Relaxed structures from a DFT study of these cases:
- Mo(CO)6 adsorbed on a full inhibitor layer of pyridine (bound by pyridine → C5H4N* + ½ H2; 4.6 per nm²) on bare Mo(110)
- the reaction [C5H4N]* + Mo(CO)6 → [C5H4N]Mo(CO)5* + CO at a full inhibitor layer of pyridine (bound by pyridine → C5H4N* + ½ H2; 4.6 per nm²) on bare Mo(110)
- Mo(CO)6 adsorbed on a full inhibitor layer of pyridine (bound by pyridine → C5H4N* + ½ H2; 4.6 per nm²), less one molecule per cell, on bare Mo(110)
- the reaction Mo(CO)6 → Mo(CO)5* + CO* at a full inhibitor layer of pyridine (bound by pyridine → C5H4N* + ½ H2; 4.6 per nm²), less one molecule per cell, on bare Mo(110)
- the reaction Mo(CO)6 → Mo(CO)6* (between the inhibitors) at a full inhibitor layer of pyridine (bound by pyridine → C5H4N* + ½ H2; 4.6 per nm²), less one molecule per cell, on bare Mo(110)

They can include metastable forms and reference structures, such as a clean host or a free molecule. Learned potentials proposed many of the starting structures, and made any amorphous part.

A slab (C36H24Mo89N6O6), relaxed in r2SCAN+rVV10 with the first 44 atoms held:
161
Lattice="12.9631 0 0 -6.1003 11.8623 0 0 0 30" pbc="T T F"
Mo 6.482 0 6
Mo 9.15 0.539 6
Mo 11.819 1.078 6
Mo 1.525 1.618 6
Mo 4.194 2.157 6
Mo 6.863 2.696 6
Mo 9.532 3.235 6
Mo -0.762 3.774 6
Mo 1.906 4.314 6
Mo 4.575 4.853 6
Mo 7.244 5.392 6
Mo -3.05 5.931 6
Mo -0.381 6.47 6
Mo 2.288 7.01 6
Mo 4.957 7.549 6
Mo 7.625 8.088 6
Mo -2.669 8.627 6
Mo 0 9.166 6
Mo 2.669 9.706 6
Mo 5.338 10.245 6
Mo -4.957 10.784 6
Mo -2.288 11.323 6
Mo 0 0 8.223
Mo 2.669 0.539 8.223
Mo 5.338 1.078 8.223
Mo 8.007 1.618 8.223
Mo 10.676 2.157 8.223
Mo 0.381 2.696 8.223
Mo 3.05 3.235 8.223
Mo 5.719 3.774 8.223
Mo 8.388 4.314 8.223
Mo -1.906 4.853 8.223
Mo 0.763 5.392 8.223
Mo 3.431 5.931 8.223
Mo 6.1 6.47 8.223
Mo 8.769 7.01 8.223
Mo -1.525 7.549 8.223
Mo 1.144 8.088 8.223
Mo 3.813 8.627 8.223
Mo 6.482 9.166 8.223
Mo -3.813 9.706 8.223
Mo -1.144 10.245 8.223
Mo 1.525 10.784 8.223
Mo 4.194 11.323 8.223
Mo 6.446 0.016 10.422
Mo 1.538 1.601 10.448
Mo 4.172 2.173 10.442
Mo 6.875 2.683 10.441
Mo 4.576 4.85 10.448
Mo 4.973 7.528 10.438
Mo 7.606 8.103 10.441
Mo -2.65 8.619 10.448
Mo 9.142 0.525 10.485
Mo 11.807 1.094 10.458
Mo 9.543 3.251 10.483
Mo -0.75 3.769 10.46
Mo 1.899 4.318 10.467
Mo 7.245 5.382 10.466
Mo -3.059 5.948 10.452
Mo -0.385 6.471 10.499
Mo 2.276 7.024 10.457
Mo 0.011 9.182 10.493
Mo 2.667 9.688 10.461
Mo 5.338 10.255 10.471
Mo -4.954 10.783 10.452
Mo -2.29 11.318 10.469
Mo 2.642 0.552 12.611
Mo 5.322 1.066 12.591
Mo 8.016 1.621 12.621
Mo 10.701 2.155 12.634
Mo 0.39 2.706 12.601
Mo 3.092 3.212 12.619
Mo 5.744 3.77 12.617
Mo 8.384 4.292 12.617
Mo 3.412 5.873 12.595
Mo 6.069 6.484 12.609
Mo 8.749 7.013 12.584
Mo 3.81 8.665 12.574
Mo 6.496 9.158 12.627
Mo -3.802 9.721 12.61
Mo -1.111 10.207 12.638
Mo 4.235 11.337 12.647
Mo 6.836 11.847 12.629
Mo -1.92 4.86 12.708
Mo 0.777 5.42 12.652
Mo -1.534 7.559 12.65
Mo 1.171 7.996 12.717
Mo 1.546 10.824 12.694
C 6.896 0.543 14.232
C 4.096 4.356 14.237
C 7.531 10.284 14.233
C -1.169 3.266 14.256
N -0.116 4.231 14.291
N 5.136 5.335 14.265
N 9.347 5.423 14.272
C -2.741 6.554 14.255
C 2.816 10.058 14.25
N -4.427 11.293 14.269
N -0.222 11.406 14.275
N 2.513 8.668 14.369
C 3.488 10.69 15.345
H 3.612 11.768 15.312
H 2.878 0.664 15.446
H 8.199 4.107 15.413
H 1.209 5.344 15.447
H 6.43 6.49 15.426
H 2.841 6.905 15.427
C 3.046 7.972 15.43
C 7.274 1.134 15.482
H 8.045 1.899 15.454
H 10.554 2.02 15.503
C 11.348 2.761 15.518
H 2.857 3.11 15.488
C 3.653 3.85 15.501
C 0.404 4.62 15.511
C 8.851 4.971 15.483
C 5.643 5.744 15.487
C -2.522 7.204 15.506
H -1.931 8.109 15.481
H 6.328 8.982 15.461
C 7.103 9.745 15.486
H -1.539 10.297 15.45
C -0.763 11.054 15.5
C -3.963 11.735 15.498
O 0.289 7.986 16.268
C 3.916 9.976 16.437
C 3.714 8.578 16.462
C 6.714 0.77 16.67
C -1.087 3.174 16.707
C -0.046 4.136 16.697
C 4.18 4.269 16.688
C 5.207 5.249 16.674
C 9.119 5.58 16.668
C -3.039 6.743 16.685
C 7.615 10.17 16.677
C -4.379 11.206 16.677
C -0.384 11.623 16.673
H 4.085 7.966 17.275
H 4.415 10.476 17.259
C 0.325 7.983 17.406
H 7.018 1.245 17.595
H 11.513 2.769 17.645
H 3.825 3.862 17.627
H 0.416 4.477 17.615
H 8.686 5.179 17.576
H 5.653 5.609 17.593
H -2.867 7.28 17.611
H 7.276 9.736 17.611
H -0.871 11.313 17.589
H -3.966 11.589 17.602
O 3.038 6.197 19.278
C 1.55 9.726 19.326
O 2.168 10.683 19.259
C 2.104 6.852 19.354
Mo 0.412 8.014 19.457
C -1.294 9.148 19.485
O -2.257 9.767 19.471
C -0.757 6.331 19.582
O -1.423 5.406 19.669
C 0.54 8.083 21.506
O 0.62 8.128 22.645

A slab (C36H24Mo89N6O6), relaxed in r2SCAN+rVV10 with the first 44 atoms held:
161
Lattice="12.9631 0 0 -6.1003 11.8623 0 0 0 30" pbc="T T F"
Mo 6.482 0 6
Mo 9.15 0.539 6
Mo 11.819 1.078 6
Mo 1.525 1.618 6
Mo 4.194 2.157 6
Mo 6.863 2.696 6
Mo 9.532 3.235 6
Mo -0.762 3.774 6
Mo 1.906 4.314 6
Mo 4.575 4.853 6
Mo 7.244 5.392 6
Mo -3.05 5.931 6
Mo -0.381 6.47 6
Mo 2.288 7.01 6
Mo 4.957 7.549 6
Mo 7.625 8.088 6
Mo -2.669 8.627 6
Mo 0 9.166 6
Mo 2.669 9.706 6
Mo 5.338 10.245 6
Mo -4.957 10.784 6
Mo -2.288 11.323 6
Mo 0 0 8.223
Mo 2.669 0.539 8.223
Mo 5.338 1.078 8.223
Mo 8.007 1.618 8.223
Mo 10.676 2.157 8.223
Mo 0.381 2.696 8.223
Mo 3.05 3.235 8.223
Mo 5.719 3.774 8.223
Mo 8.388 4.314 8.223
Mo -1.906 4.853 8.223
Mo 0.763 5.392 8.223
Mo 3.431 5.931 8.223
Mo 6.1 6.47 8.223
Mo 8.769 7.01 8.223
Mo -1.525 7.549 8.223
Mo 1.144 8.088 8.223
Mo 3.813 8.627 8.223
Mo 6.482 9.166 8.223
Mo -3.813 9.706 8.223
Mo -1.144 10.245 8.223
Mo 1.525 10.784 8.223
Mo 4.194 11.323 8.223
Mo 6.445 0.017 10.422
Mo 1.538 1.602 10.449
Mo 4.171 2.174 10.443
Mo 6.875 2.684 10.442
Mo 4.577 4.849 10.449
Mo 4.973 7.529 10.438
Mo 7.608 8.103 10.443
Mo 9.141 0.525 10.486
Mo 11.807 1.092 10.458
Mo 9.542 3.25 10.484
Mo -0.752 3.767 10.459
Mo 1.899 4.319 10.464
Mo 7.246 5.382 10.47
Mo 9.901 5.945 10.453
Mo -0.385 6.47 10.498
Mo 2.278 7.025 10.455
Mo -2.649 8.617 10.45
Mo 0.012 9.184 10.492
Mo 2.666 9.689 10.461
Mo 5.338 10.255 10.47
Mo -4.953 10.782 10.453
Mo -2.29 11.319 10.471
Mo 2.643 0.55 12.614
Mo 5.323 1.068 12.591
Mo 8.016 1.621 12.622
Mo 10.701 2.151 12.639
Mo 0.392 2.704 12.597
Mo 3.092 3.209 12.62
Mo 5.741 3.771 12.623
Mo 8.385 4.291 12.623
Mo 0.779 5.417 12.647
Mo 3.41 5.875 12.593
Mo 6.071 6.484 12.609
Mo 8.752 7.01 12.591
Mo -1.532 7.561 12.641
Mo 3.811 8.665 12.573
Mo 6.498 9.157 12.628
Mo -3.802 9.718 12.613
Mo -1.112 10.209 12.639
Mo 4.233 11.336 12.649
Mo 6.837 11.844 12.627
Mo -1.905 4.856 12.706
Mo 1.17 7.996 12.714
Mo 1.546 10.824 12.694
C 6.894 0.541 14.232
C 4.081 4.371 14.238
C -2.719 6.51 14.241
C 7.531 10.282 14.236
C -1.152 3.227 14.26
N -0.165 4.259 14.285
N 5.142 5.328 14.265
N 9.32 5.423 14.28
C 2.802 10.049 14.253
N -4.438 11.301 14.272
N -0.232 11.411 14.276
N 2.516 8.656 14.368
H 3.566 11.766 15.325
H 8.045 1.9 15.449
H 1.061 5.491 15.434
H 6.452 6.464 15.427
H 2.875 6.891 15.415
H -1.749 7.992 15.444
C 3.066 7.96 15.421
C 3.464 10.686 15.351
H 2.845 0.692 15.451
C 7.266 1.143 15.479
H 10.669 1.902 15.518
C 11.398 2.707 15.527
H 2.788 3.181 15.49
C 3.606 3.897 15.503
H 8.141 4.166 15.456
C 0.315 4.707 15.503
C 8.845 4.991 15.506
C 5.648 5.737 15.488
C -2.398 7.126 15.486
H 6.336 8.971 15.462
C 7.101 9.743 15.488
H -1.565 10.321 15.452
C -0.788 11.077 15.5
C -3.987 11.754 15.502
O 0.343 8.142 16.381
C 3.909 9.972 16.437
C 3.734 8.571 16.451
C 6.688 0.8 16.665
C -1.076 3.175 16.713
C -0.108 4.209 16.693
C 4.132 4.317 16.691
C 5.187 5.266 16.676
C 9.202 5.565 16.686
C -2.882 6.675 16.682
C 7.602 10.179 16.68
C -4.403 11.226 16.681
C -0.419 11.661 16.669
H 4.123 7.959 17.255
H 4.402 10.475 17.26
C 0.416 8.15 17.518
H 6.984 1.286 17.586
H 3.751 3.937 17.631
H 0.316 4.601 17.609
H 8.788 5.176 17.608
H 5.632 5.626 17.595
H -2.626 7.178 17.608
H 7.263 9.746 17.614
H -0.919 11.368 17.584
H -3.999 11.617 17.607
H -1.41 2.754 17.654
O 2.228 10.915 19.314
O 3.2 6.43 19.415
C 1.636 9.943 19.4
C 2.256 7.073 19.472
Mo 0.542 8.204 19.567
C -1.191 9.298 19.614
O -2.165 9.897 19.618
C -0.579 6.495 19.728
O -1.216 5.55 19.824
C 0.696 8.303 21.612
O 0.785 8.363 22.749

A slab (C36H24Mo89N6O6), relaxed in r2SCAN+rVV10 with the first 44 atoms held:
161
Lattice="12.9631 0 0 -6.1003 11.8623 0 0 0 30" pbc="T T F"
Mo 6.482 0 6
Mo 9.15 0.539 6
Mo 11.819 1.078 6
Mo 1.525 1.618 6
Mo 4.194 2.157 6
Mo 6.863 2.696 6
Mo 9.532 3.235 6
Mo -0.762 3.774 6
Mo 1.906 4.314 6
Mo 4.575 4.853 6
Mo 7.244 5.392 6
Mo -3.05 5.931 6
Mo -0.381 6.47 6
Mo 2.288 7.01 6
Mo 4.957 7.549 6
Mo 7.625 8.088 6
Mo -2.669 8.627 6
Mo 0 9.166 6
Mo 2.669 9.706 6
Mo 5.338 10.245 6
Mo -4.957 10.784 6
Mo -2.288 11.323 6
Mo 0 0 8.223
Mo 2.669 0.539 8.223
Mo 5.338 1.078 8.223
Mo 8.007 1.618 8.223
Mo 10.676 2.157 8.223
Mo 0.381 2.696 8.223
Mo 3.05 3.235 8.223
Mo 5.719 3.774 8.223
Mo 8.388 4.314 8.223
Mo -1.906 4.853 8.223
Mo 0.763 5.392 8.223
Mo 3.431 5.931 8.223
Mo 6.1 6.47 8.223
Mo 8.769 7.01 8.223
Mo -1.525 7.549 8.223
Mo 1.144 8.088 8.223
Mo 3.813 8.627 8.223
Mo 6.482 9.166 8.223
Mo -3.813 9.706 8.223
Mo -1.144 10.245 8.223
Mo 1.525 10.784 8.223
Mo 4.194 11.323 8.223
Mo 11.819 1.095 10.442
Mo -0.761 3.77 10.439
Mo 1.902 4.342 10.428
Mo 4.552 4.862 10.443
Mo 2.268 7.009 10.443
Mo 4.937 7.541 10.39
Mo 7.583 8.098 10.439
Mo -2.659 8.604 10.421
Mo 2.694 9.681 10.415
Mo -4.945 10.803 10.437
Mo 0.382 11.826 10.432
Mo 9.172 0.516 10.465
Mo 1.565 1.624 10.471
Mo 4.201 2.165 10.492
Mo 6.883 2.699 10.509
Mo 9.554 3.226 10.506
Mo 7.227 5.398 10.469
Mo 9.853 5.911 10.492
Mo -0.4 6.465 10.473
Mo 0.03 9.167 10.465
Mo 5.339 10.257 10.454
Mo -2.267 11.346 10.495
Mo 3.831 8.625 12.532
Mo 7.999 1.482 12.604
Mo 0.366 2.75 12.556
Mo 0.779 5.4 12.617
Mo 6.023 6.522 12.562
Mo -1.541 7.579 12.596
Mo 1.115 8.06 12.599
Mo 6.47 9.231 12.574
Mo -3.83 9.69 12.574
Mo -1.278 10.166 12.627
Mo 4.147 11.327 12.611
Mo -6.082 11.848 12.586
Mo 2.601 0.619 12.721
Mo 5.568 0.952 12.742
Mo 10.786 2.168 12.744
Mo 3.041 3.277 12.7
Mo 5.709 3.82 12.66
Mo -1.847 4.956 12.716
Mo 3.421 5.907 12.661
Mo 8.68 7.089 12.657
Mo 1.508 10.68 12.762
Mo 8.588 4.16 13.005
C 4.819 2.425 14.021
C 6.961 5.033 13.983
C 8.936 2.612 14.143
N 2.267 9.089 14.241
C 3.335 10.05 14.224
C -5.178 10.257 14.225
O 3.558 1.975 14.319
N -0.386 4.389 14.344
O 7.101 6.353 14.314
C -2.831 6.654 14.261
C -0.915 3.062 14.37
N -4.709 11.598 14.377
O 9.444 1.488 14.489
N 9.756 5.328 14.546
N -0.928 10.996 14.539
C 0.405 11.318 14.548
C 3.062 4.923 14.609
N 3.834 6.032 14.715
H -2.208 8.53 15.12
Mo 6.586 3.201 15.277
C -2.48 7.507 15.349
H 7.066 8.525 15.304
H 0.233 6.048 15.423
H 0.955 7.964 15.409
C 7.337 9.574 15.395
C -0.101 5.024 15.526
C 1.836 8.595 15.461
C 3.976 10.318 15.475
H 4.821 10.999 15.46
C 1.376 0.311 15.621
C -1.006 2.438 15.639
H -2.714 10.699 15.555
H 1.805 1.303 15.675
H 11.595 1.419 15.671
H 2.051 3.406 15.743
C -1.667 10.937 15.679
C 2.652 4.303 15.781
H 4.863 7.435 15.809
C 0.99 11.577 15.808
H 2.033 11.846 15.841
C 9.729 4.931 15.853
C 4.236 6.551 15.861
H 9.479 3.901 16.022
C 5.214 2.602 16.54
C 6.738 4.676 16.534
C 7.82 2.365 16.577
C 2.447 8.888 16.636
C 3.569 9.753 16.65
C 7.325 10.187 16.623
C -0.232 4.418 16.741
C -2.593 7.096 16.655
C -5.177 11.519 16.733
C -0.678 3.087 16.806
C 9.974 5.773 16.903
C -1.09 11.104 16.908
C 3.05 4.833 17.009
C 0.276 11.417 16.972
C 3.849 5.96 17.061
O 4.454 2.242 17.334
O 6.815 5.528 17.316
O 8.514 1.971 17.417
H -2.407 7.79 17.467
H 2.062 8.452 17.549
H 7.01 9.638 17.503
H 0.008 4.98 17.634
H 4.083 9.978 17.577
H 0.959 0.164 17.689
H -0.779 2.583 17.761
H -1.698 11.021 17.8
H 2.748 4.336 17.924
H 9.865 5.39 17.909
H 0.762 11.57 17.929
H 4.196 6.371 17.999

A slab (C30H24Mo88N6), relaxed in r2SCAN+rVV10 with the first 44 atoms held:
148
Lattice="12.9631 0 0 -6.1003 11.8623 0 0 0 25" pbc="T T F"
Mo 6.482 0 6
Mo 9.15 0.539 6
Mo 11.819 1.078 6
Mo 1.525 1.618 6
Mo 4.194 2.157 6
Mo 6.863 2.696 6
Mo 9.532 3.235 6
Mo -0.762 3.774 6
Mo 1.906 4.314 6
Mo 4.575 4.853 6
Mo 7.244 5.392 6
Mo -3.05 5.931 6
Mo -0.381 6.47 6
Mo 2.288 7.01 6
Mo 4.957 7.549 6
Mo 7.625 8.088 6
Mo -2.669 8.627 6
Mo 0 9.166 6
Mo 2.669 9.706 6
Mo 5.338 10.245 6
Mo -4.957 10.784 6
Mo -2.288 11.323 6
Mo 0 0 8.223
Mo 2.669 0.539 8.223
Mo 5.338 1.078 8.223
Mo 8.007 1.618 8.223
Mo 10.676 2.157 8.223
Mo 0.381 2.696 8.223
Mo 3.05 3.235 8.223
Mo 5.719 3.774 8.223
Mo 8.388 4.314 8.223
Mo -1.906 4.853 8.223
Mo 0.763 5.392 8.223
Mo 3.431 5.931 8.223
Mo 6.1 6.47 8.223
Mo 8.769 7.01 8.223
Mo -1.525 7.549 8.223
Mo 1.144 8.088 8.223
Mo 3.813 8.627 8.223
Mo 6.482 9.166 8.223
Mo -3.813 9.706 8.223
Mo -1.144 10.245 8.223
Mo 1.525 10.784 8.223
Mo 4.194 11.323 8.223
Mo 4.181 2.162 10.444
Mo 4.577 4.851 10.448
Mo 9.892 5.961 10.418
Mo 2.265 7.012 10.448
Mo 7.603 8.113 10.449
Mo -2.628 8.615 10.418
Mo 2.691 9.677 10.426
Mo -4.953 10.796 10.449
Mo 9.145 0.529 10.493
Mo 11.8 1.093 10.453
Mo 1.531 1.601 10.457
Mo 6.887 2.685 10.454
Mo 9.54 3.245 10.486
Mo -0.746 3.774 10.459
Mo 1.907 4.315 10.476
Mo 7.251 5.391 10.464
Mo -0.384 6.46 10.485
Mo 4.969 7.518 10.452
Mo 0.021 9.177 10.487
Mo 5.337 10.245 10.468
Mo -2.286 11.313 10.478
Mo 0.362 11.861 10.46
Mo 5.364 1.039 12.607
Mo 8.019 1.659 12.631
Mo 10.692 2.135 12.632
Mo 0.356 2.773 12.606
Mo 3.11 3.206 12.622
Mo 5.753 3.749 12.605
Mo 8.391 4.294 12.633
Mo 3.406 5.892 12.629
Mo 6.075 6.484 12.613
Mo 8.756 7.03 12.582
Mo -1.53 7.543 12.637
Mo 1.148 8.087 12.639
Mo 3.83 8.641 12.586
Mo 6.48 9.153 12.617
Mo -3.792 9.682 12.607
Mo 6.857 11.83 12.616
Mo 2.619 0.61 12.658
Mo -1.948 4.865 12.66
Mo 0.826 5.433 12.687
Mo -1.218 10.225 12.677
Mo 1.583 10.797 12.697
Mo 4.196 11.342 12.652
C -1.132 3.622 14.244
C -2.636 6.457 14.247
C 3.243 10.137 14.249
C -5.011 10.344 14.25
C 6.782 0.138 14.263
C 4.256 4.266 14.252
N 4.899 5.548 14.275
N 9.242 5.532 14.265
N 2.216 9.148 14.277
N -4.726 11.744 14.345
N 0.161 4.207 14.37
N -0.638 11.479 14.37
H 10.264 2.612 15.342
C 7.302 0.835 15.4
H 8.328 1.19 15.354
C 11.262 3.037 15.418
H 7.82 4.504 15.398
H 5.547 7.165 15.415
H 1.033 7.881 15.443
H 7.304 8.626 15.387
C 7.436 9.704 15.422
C 1.112 0.55 15.518
H 1.348 1.608 15.506
H 3.648 2.626 15.509
C 4.058 3.631 15.516
C 8.641 5.212 15.472
C 5.153 6.157 15.489
C -2.247 7.016 15.506
H -1.442 7.746 15.498
C 1.81 8.637 15.502
C 3.809 10.529 15.504
H -2.334 11.188 15.542
H 4.615 11.26 15.483
C -1.352 11.649 15.536
C 0.768 4.256 15.602
H 1.719 4.775 15.624
C 6.564 0.996 16.545
C 5.262 0.446 16.615
C -1.057 3.073 16.625
C 7.214 10.396 16.585
C -5.48 11.787 16.628
C 0.2 3.721 16.721
C 4.397 4.229 16.7
C 4.935 5.54 16.682
C 9.039 5.745 16.656
C -2.86 6.682 16.678
C 2.349 9.034 16.682
C 3.383 10.006 16.689
H 6.983 1.52 17.396
H 0.45 0.506 17.525
H 4.663 0.531 17.514
H 11.442 2.642 17.505
H 6.859 9.879 17.469
H 4.257 3.704 17.638
H 8.52 5.458 17.562
H 5.175 6.065 17.598
H -2.548 7.135 17.612
H 1.99 8.589 17.601
H 3.838 10.316 17.623
H 0.719 3.808 17.668

A slab (C36H24Mo89N6O6), relaxed in r2SCAN+rVV10 with the first 44 atoms held:
161
Lattice="12.9631 0 0 -6.1003 11.8623 0 0 0 30" pbc="T T F"
Mo 6.482 0 6
Mo 9.15 0.539 6
Mo 11.819 1.078 6
Mo 1.525 1.618 6
Mo 4.194 2.157 6
Mo 6.863 2.696 6
Mo 9.532 3.235 6
Mo -0.762 3.774 6
Mo 1.906 4.314 6
Mo 4.575 4.853 6
Mo 7.244 5.392 6
Mo -3.05 5.931 6
Mo -0.381 6.47 6
Mo 2.288 7.01 6
Mo 4.957 7.549 6
Mo 7.625 8.088 6
Mo -2.669 8.627 6
Mo 0 9.166 6
Mo 2.669 9.706 6
Mo 5.338 10.245 6
Mo -4.957 10.784 6
Mo -2.288 11.323 6
Mo 0 0 8.223
Mo 2.669 0.539 8.223
Mo 5.338 1.078 8.223
Mo 8.007 1.618 8.223
Mo 10.676 2.157 8.223
Mo 0.381 2.696 8.223
Mo 3.05 3.235 8.223
Mo 5.719 3.774 8.223
Mo 8.388 4.314 8.223
Mo -1.906 4.853 8.223
Mo 0.763 5.392 8.223
Mo 3.431 5.931 8.223
Mo 6.1 6.47 8.223
Mo 8.769 7.01 8.223
Mo -1.525 7.549 8.223
Mo 1.144 8.088 8.223
Mo 3.813 8.627 8.223
Mo 6.482 9.166 8.223
Mo -3.813 9.706 8.223
Mo -1.144 10.245 8.223
Mo 1.525 10.784 8.223
Mo 4.194 11.323 8.223
Mo 11.826 1.091 10.431
Mo -0.753 3.766 10.419
Mo 1.893 4.356 10.435
Mo 7.225 5.391 10.444
Mo 2.258 7.012 10.435
Mo 4.94 7.53 10.394
Mo -2.665 8.618 10.438
Mo 2.698 9.674 10.403
Mo 5.351 10.248 10.448
Mo -4.944 10.808 10.435
Mo 0.411 11.833 10.426
Mo 9.172 0.516 10.485
Mo 1.571 1.632 10.485
Mo 4.199 2.154 10.48
Mo 6.862 2.688 10.54
Mo 9.554 3.213 10.474
Mo 4.541 4.833 10.463
Mo 9.871 5.916 10.518
Mo -0.419 6.452 10.47
Mo 7.615 8.096 10.463
Mo 0.022 9.163 10.471
Mo -2.253 11.351 10.489
Mo 0.337 2.744 12.547
Mo 6.076 6.448 12.511
Mo 3.839 8.636 12.518
Mo 12.935 0 12.581
Mo 0.669 5.473 12.596
Mo -1.58 7.657 12.637
Mo 1.108 8.074 12.613
Mo 6.492 9.215 12.57
Mo -3.818 9.753 12.565
Mo 4.199 11.309 12.597
Mo 2.582 0.644 12.734
Mo 5.576 0.81 12.691
Mo 8.034 1.503 12.689
Mo 10.738 2.248 12.695
Mo 8.373 4.209 12.738
Mo 3.438 5.996 12.672
Mo 8.755 7.017 12.718
Mo -1.241 10.15 12.664
Mo 1.573 10.703 12.734
Mo 2.921 3.537 12.754
Mo 5.626 3.755 12.753
Mo -1.979 4.921 12.827
C 4.274 2.104 13.51
C 7.018 5.2 14.017
C 8.857 2.82 14.234
N 2.216 9.118 14.245
C 3.321 10.033 14.219
C -5.271 10.252 14.198
O 3.207 1.969 14.29
C -0.961 3.13 14.328
N -0.265 4.375 14.322
O 7.218 6.526 14.295
O 9.52 1.687 14.372
N -4.74 11.561 14.382
C -2.634 7.181 14.497
N -0.736 11.21 14.468
C 0.609 11.55 14.48
C 3.22 4.86 14.679
N -2.635 5.825 14.694
N 3.862 6.061 14.703
H 6.925 8.507 15.224
Mo 7.178 3.55 15.338
C 7.223 9.546 15.345
H 0.536 5.927 15.447
H 0.836 8.077 15.414
H -2.888 9.08 15.439
C 0.105 4.935 15.52
C 1.742 8.673 15.468
C 3.938 10.327 15.476
H -2.538 11.031 15.488
H 4.803 10.984 15.46
C 1.344 0.238 15.644
H 11.501 1.454 15.578
C -1.021 2.442 15.574
C -2.849 8.015 15.605
C -1.478 11.193 15.617
C 7.278 0.007 15.74
H 1.781 1.221 15.733
H 4.791 7.61 15.682
H 8.312 0.31 15.772
C 4.267 6.669 15.81
C 2.894 4.299 15.911
C 10.163 5.306 15.924
H 2.384 3.351 15.953
H 10.18 4.231 16.001
C 5.575 2.79 16.214
C 2.342 8.978 16.647
C 7.227 10.117 16.592
C -0.562 2.991 16.743
C -0.035 4.295 16.716
C 7.104 4.984 16.657
C 3.491 9.808 16.656
C -5.237 11.429 16.735
O 4.732 2.309 16.845
C 8.201 2.659 16.796
C -0.897 11.348 16.838
C -2.995 7.492 16.879
C 0.469 11.685 16.9
C -2.958 6.11 17.035
C 3.298 4.919 17.091
C 4.007 6.107 17.051
O 7.074 5.846 17.432
H 6.892 9.551 17.454
H 0.296 4.794 17.618
H 1.925 8.584 17.565
H 3.994 10.043 17.587
H 0.899 0.054 17.702
O 8.854 2.261 17.665
H -0.635 2.44 17.673
H -3.15 8.144 17.73
H -1.503 11.279 17.732
H 4.369 6.589 17.949
H 0.948 11.856 17.858
H 3.084 4.441 18.04
H 9.884 5.645 18.005
